Relaxed surfaces of Pt5Co3Ni (Cmcm)

Miller indices refer to the conventional cell with roughly a = 3.8 Å, b = 33.5 Å, c = 3.8 Å. A slab's termination, or an adsorbate's site, needn't be the most stable one. Unless it was free, the lattice is the bulk crystal's, which may come from another functional.

A (010) slab (6 Co, 2 Ni and 10 Pt atoms, net moment 18.5 μB), relaxed in r2SCAN:
18
Lattice="3.8416 0 0 0 3.8391 0 0 0 28.6415" pbc="T T F"
Pt 1.921 0.96 7.124
Pt 0 2.879 7.124
Co 0 0.96 8.861
Co 1.921 2.879 8.853
Pt 1.921 0.96 10.738
Pt 0 2.879 10.738
Co 0 0.96 12.539
Ni 1.921 2.879 12.534
Pt 1.921 0.96 14.321
Pt 0 2.879 14.321
Ni 0 0.96 16.107
Co 1.921 2.879 16.102
Pt 1.921 0.96 17.904
Pt 0 2.879 17.904
Co 0 0.96 19.788
Co 1.921 2.879 19.781
Pt 1.921 0.96 21.517
Pt 0 2.879 21.517

A (191) slab (30 Co, 10 Ni and 50 Pt atoms, net moment 91.8 μB), relaxed in r2SCAN:
90
Lattice="5.4311 0 0 1.3659 20.5617 0 0 0 23.1222" pbc="T T F"
Pt 2.04 3.074 7.142
Pt 4.747 3.074 7.145
Pt 2.058 7.586 7.142
Pt 4.777 7.592 7.145
Co 0.681 0.766 7.2
Ni 3.394 0.759 7.207
Co 0.691 5.315 7.201
Co 3.395 5.309 7.224
Pt 0.692 10.068 7.242
Pt 3.415 10.072 7.244
Pt 3.414 19.12 7.177
Pt 6.107 19.12 7.177
Co 4.76 12.263 7.327
Pt 3.409 14.593 7.274
Pt 6.108 14.586 7.272
Co 2.043 16.806 7.271
Ni 4.761 16.799 7.26
Co 2.049 12.267 7.373
Pt 2.037 1.473 9.349
Pt 4.749 1.474 9.348
Co 0.685 3.733 9.298
Co 3.394 3.719 9.293
Pt 2.04 5.975 9.313
Pt 4.759 5.972 9.308
Ni 2.046 19.776 9.284
Co 4.76 19.764 9.287
Co 2.049 10.687 9.414
Co 4.765 10.697 9.428
Ni 2.046 15.249 9.375
Co 4.76 15.263 9.373
Pt 3.407 17.517 9.378
Pt 6.114 17.517 9.378
Pt 0.695 8.474 9.476
Pt 3.41 8.469 9.476
Pt 3.411 12.975 9.463
Pt 6.118 12.976 9.464
Co 3.396 2.145 11.524
Co 0.678 2.155 11.507
Pt 2.044 4.388 11.463
Pt 4.757 4.387 11.458
Co 2.043 18.171 11.513
Ni 4.761 18.169 11.527
Pt 3.403 20.427 11.479
Pt 6.12 20.427 11.478
Co 2.05 9.142 11.615
Co 4.763 9.152 11.599
Pt 3.405 11.432 11.644
Pt 6.123 11.432 11.643
Co 2.051 13.687 11.609
Ni 4.764 13.69 11.595
Pt 3.404 15.93 11.563
Pt 6.121 15.928 11.559
Pt 0.684 6.909 11.66
Pt 3.402 6.91 11.664
Pt 2.033 2.823 13.646
Pt 4.749 2.828 13.647
Co 0.679 0.61 13.709
Co 3.394 0.6 13.695
Pt 3.412 14.341 13.744
Pt 6.118 14.342 13.744
Ni 2.048 16.61 13.747
Co 4.766 16.596 13.749
Pt 3.407 18.883 13.658
Pt 6.114 18.884 13.659
Pt 0.688 5.322 13.809
Pt 3.4 5.325 13.815
Co 2.044 7.564 13.825
Co 4.765 7.578 13.829
Pt 0.691 9.824 13.773
Pt 3.41 9.823 13.774
Ni 2.048 12.083 13.838
Co 4.765 12.095 13.835
Co 2.045 19.592 15.749
Pt 3.417 17.272 15.85
Pt 6.116 17.266 15.848
Co 4.765 19.596 15.795
Pt 2.036 1.229 15.881
Pt 4.745 1.225 15.879
Co 2.037 5.982 15.921
Co 4.765 5.988 15.898
Co 2.047 10.531 15.923
Ni 4.766 10.538 15.915
Pt 3.418 12.739 15.945
Pt 6.111 12.738 15.946
Co 2.051 15.053 15.851
Ni 4.764 15.059 15.862
Pt 0.67 3.711 15.98
Pt 3.382 3.705 15.977
Pt 0.688 8.223 15.98
Pt 3.412 8.223 15.977

A (151) slab (30 Co, 10 Ni and 50 Pt atoms, net moment 91.6 μB), relaxed in r2SCAN:
90
Lattice="5.4311 0 0 1.3623 17.8758 0 0 0 26.5654" pbc="T T F"
Pt 3.396 16.784 7.209
Pt 6.122 16.787 7.209
Co 4.761 14.669 7.748
Co 2.039 6.824 7.75
Co 4.754 6.823 7.751
Ni 2.04 14.678 7.768
Pt 0.686 4.714 8.006
Pt 3.399 4.712 8.006
Pt 3.392 12.559 8.255
Pt 6.129 12.556 8.256
Pt 2.051 2.357 8.49
Pt 4.767 2.354 8.496
Ni 2.044 10.367 8.845
Co 4.759 10.377 8.874
Co 0.688 0.171 9.033
Co 3.396 0.182 9.013
Pt 0.684 8.253 9.339
Pt 3.396 8.252 9.342
Pt 3.4 15.891 9.717
Pt 6.117 15.893 9.717
Co 2.049 5.909 9.99
Co 4.762 5.927 9.967
Co 2.044 13.659 10.171
Ni 4.761 13.665 10.176
Pt 0.688 3.756 10.57
Pt 3.404 3.758 10.57
Pt 3.402 11.499 10.781
Pt 6.123 11.491 10.776
Pt 2.039 1.285 10.986
Pt 4.755 1.279 10.981
Co 2.044 9.334 11.327
Ni 4.759 9.32 11.342
Co 4.755 17.015 11.639
Co 2.045 17.015 11.66
Pt 0.682 7.148 11.897
Pt 3.397 7.15 11.899
Pt 6.12 14.806 12.15
Pt 3.4 14.804 12.15
Co 4.757 4.94 12.448
Co 2.039 4.938 12.46
Ni 2.043 12.642 12.717
Co 4.759 12.638 12.72
Pt 0.681 2.771 13.05
Pt 3.399 2.768 13.051
Pt 3.398 10.484 13.282
Pt 6.116 10.486 13.283
Pt 2.04 0.323 13.515
Pt 4.753 0.326 13.514
Ni 2.04 8.327 13.848
Co 4.755 8.332 13.845
Co 2.044 16.032 14.106
Co 4.757 16.03 14.117
Pt 0.683 6.166 14.415
Pt 3.395 6.164 14.415
Pt 3.401 13.821 14.669
Pt 6.117 13.82 14.666
Co 2.038 3.955 14.906
Co 4.759 3.955 14.926
Co 2.04 11.636 15.238
Ni 4.756 11.649 15.223
Pt 0.682 1.808 15.579
Pt 3.397 1.815 15.584
Pt 3.392 9.479 15.789
Pt 6.113 9.471 15.785
Pt 3.396 17.214 15.995
Pt 6.111 17.211 15.995
Co 2.039 7.311 16.394
Ni 4.753 7.305 16.39
Co 4.753 15.043 16.598
Co 2.034 15.061 16.576
Pt 0.683 5.079 16.848
Pt 3.397 5.077 16.848
Pt 3.4 12.717 17.227
Pt 6.118 12.717 17.223
Co 2.032 2.923 17.532
Co 4.756 2.911 17.552
Ni 2.04 10.603 17.721
Co 4.755 10.593 17.691
Pt 0.67 0.737 18.076
Pt 3.385 0.739 18.07
Pt 0.691 8.411 18.31
Pt 3.385 8.414 18.31
Pt 3.397 16.256 18.56
Pt 6.115 16.257 18.559
Ni 2.043 6.292 18.797
Co 4.753 6.301 18.817
Co 2.045 14.145 18.815
Co 4.76 14.146 18.814
Pt 0.688 4.185 19.357
Pt 3.392 4.182 19.356

A (001) slab (18 Co, 6 Ni and 30 Pt atoms, net moment 55.6 μB), relaxed in r2SCAN:
54
Lattice="3.8416 0 0 -1.9208 16.5365 0 0 0 23.8177" pbc="T T F"
Pt 1.921 1.057 7.143
Co 0 6.456 7.11
Pt 1.921 8.248 7.101
Pt 1.921 15.475 7.144
Co 0 2.842 7.208
Pt 1.921 4.645 7.155
Ni 0 10.07 7.175
Pt 1.921 11.881 7.159
Co 0 13.685 7.205
Pt 0 1.055 9.037
Co 1.921 2.841 9.046
Pt 0 4.669 9.046
Ni 1.921 6.475 8.989
Pt 0 8.269 8.983
Co 1.921 10.047 8.952
Co 1.921 13.693 9.048
Pt 0 15.479 9.034
Pt 0 11.873 9.055
Co 0 6.504 10.937
Pt 1.921 8.268 10.929
Ni 0 10.038 10.937
Pt 1.921 1.063 10.953
Co 0 2.856 10.979
Pt 1.921 4.705 10.957
Pt 1.921 11.831 10.952
Co 0 13.692 10.978
Pt 1.921 15.476 10.951
Co 1.921 2.844 12.84
Co 1.921 13.681 12.838
Pt 0 1.06 12.866
Pt 0 4.705 12.866
Ni 1.921 6.499 12.881
Pt 0 8.268 12.889
Co 1.921 10.033 12.881
Pt 0 11.832 12.86
Pt 0 15.473 12.864
Pt 1.921 1.057 14.783
Co 0 2.844 14.77
Pt 1.921 4.663 14.763
Pt 1.921 8.267 14.835
Ni 0 10.061 14.829
Pt 1.921 11.868 14.771
Co 0 13.696 14.771
Pt 1.921 15.481 14.78
Co 0 6.489 14.866
Co 1.921 2.852 16.613
Ni 1.921 6.467 16.643
Co 1.921 13.695 16.609
Pt 0 1.062 16.674
Pt 0 4.655 16.659
Pt 0 8.289 16.717
Co 1.921 10.08 16.708
Pt 0 11.892 16.663
Pt 0 15.479 16.675
